Relaxed structures: Cu(111) on Sn-ended Ti2SnC(0001) (211 MAX structure)

The metal film is strained to fit the substrate, and the learned potential PET-MAD placed it. DFT then relaxed the substrate's upper half and the film's two nearest planes, with the rest of the film rigid.

The substrate's slab alone (18 C, 18 Sn and 36 Ti atoms), relaxed in r2SCAN+rVV10:
72
Lattice="-1.5781 8.1998 0 -9.4684 0 0 0 0 30.9461" pbc="T T F"
Ti -9.468 1.822 5.5
Ti -6.312 1.822 5.5
Ti -3.156 1.822 5.5
Ti -7.89 4.556 5.5
Ti -4.734 4.556 5.5
Ti -1.578 4.556 5.5
Ti -9.468 7.289 5.5
Ti -6.312 7.289 5.5
Ti -3.156 7.289 5.5
C -6.312 0 6.545
C -3.156 0 6.545
C 0 0 6.545
C -7.89 2.733 6.545
C -4.734 2.733 6.545
C -1.578 2.733 6.545
C -9.468 5.467 6.545
C -6.312 5.467 6.545
C -3.156 5.467 6.545
Ti -7.89 0.911 7.696
Ti -4.734 0.911 7.696
Ti -1.578 0.911 7.696
Ti -9.468 3.645 7.696
Ti -6.312 3.645 7.696
Ti -3.156 3.645 7.696
Ti -7.89 6.378 7.696
Ti -4.734 6.378 7.696
Ti -1.578 6.378 7.696
Sn -9.468 1.822 10.012
Sn -6.312 1.822 10.012
Sn -3.156 1.822 10.012
Sn -7.89 4.556 10.012
Sn -4.734 4.556 10.012
Sn -1.578 4.556 10.012
Sn -9.468 7.289 10.012
Sn -6.312 7.289 10.012
Sn -3.156 7.289 10.012
Ti -7.89 0.911 12.323
Ti -4.734 0.911 12.323
Ti -1.578 0.911 12.323
Ti -9.468 3.644 12.323
Ti -6.312 3.644 12.323
Ti -3.156 3.644 12.323
Ti -7.89 6.378 12.323
Ti -4.734 6.378 12.323
Ti -1.578 6.378 12.323
C -6.312 0 13.44
C -3.156 0 13.44
C 0 0 13.44
C -7.891 2.733 13.44
C -4.734 2.733 13.44
C -1.578 2.733 13.44
C -9.469 5.467 13.44
C -6.312 5.467 13.44
C -3.156 5.467 13.44
Ti -9.468 1.822 14.539
Ti -6.312 1.822 14.539
Ti -3.156 1.822 14.539
Ti -7.89 4.556 14.539
Ti -4.734 4.556 14.539
Ti -1.578 4.556 14.539
Ti -9.468 7.289 14.539
Ti -6.312 7.289 14.539
Ti -3.156 7.289 14.539
Sn -7.885 0.914 17.037
Sn -4.729 0.914 17.037
Sn -1.573 0.914 17.037
Sn -9.463 3.647 17.037
Sn -6.307 3.647 17.037
Sn -3.151 3.647 17.037
Sn -7.885 6.381 17.037
Sn -4.729 6.381 17.037
Sn -1.573 6.381 17.037

The strained film alone (56 Cu atoms), relaxed in r2SCAN+rVV10:
56
Lattice="-1.5781 8.1998 0 -9.4684 0 0 0 0 30.9461" pbc="T T F"
Cu -2.397 0.293 19.384
Cu -9.273 0.879 19.384
Cu -6.68 1.464 19.384
Cu -4.088 2.05 19.384
Cu -1.495 2.636 19.384
Cu -8.371 3.222 19.384
Cu -5.779 3.807 19.384
Cu -3.186 4.393 19.384
Cu -10.062 4.979 19.384
Cu -7.469 5.564 19.384
Cu -4.877 6.15 19.384
Cu -2.284 6.736 19.384
Cu -9.16 7.322 19.384
Cu -6.568 7.907 19.384
Cu -0.965 0.039 21.408
Cu -7.841 0.624 21.408
Cu -5.248 1.21 21.408
Cu -2.656 1.796 21.408
Cu -9.532 2.381 21.408
Cu -6.939 2.967 21.408
Cu -4.347 3.553 21.408
Cu -1.754 4.139 21.408
Cu -8.63 4.724 21.408
Cu -6.037 5.31 21.408
Cu -3.445 5.896 21.408
Cu -10.321 6.481 21.408
Cu -7.728 7.067 21.408
Cu -5.136 7.653 21.408
Cu -6.407 0.36 23.445
Cu -3.815 0.946 23.445
Cu -1.222 1.532 23.445
Cu -8.098 2.118 23.445
Cu -5.506 2.703 23.445
Cu -2.913 3.289 23.445
Cu -9.789 3.875 23.445
Cu -7.196 4.46 23.445
Cu -4.604 5.046 23.445
Cu -2.011 5.632 23.445
Cu -8.887 6.218 23.445
Cu -6.295 6.803 23.445
Cu -3.702 7.389 23.445
Cu -10.578 7.975 23.445
Cu -2.387 0.556 25.5
Cu -9.263 1.141 25.5
Cu -6.67 1.727 25.5
Cu -4.078 2.313 25.5
Cu -1.485 2.898 25.5
Cu -8.361 3.484 25.5
Cu -5.769 4.07 25.5
Cu -3.176 4.656 25.5
Cu -10.052 5.241 25.5
Cu -7.459 5.827 25.5
Cu -4.867 6.413 25.5
Cu -2.274 6.998 25.5
Cu -9.15 7.584 25.5
Cu -6.558 8.17 25.5
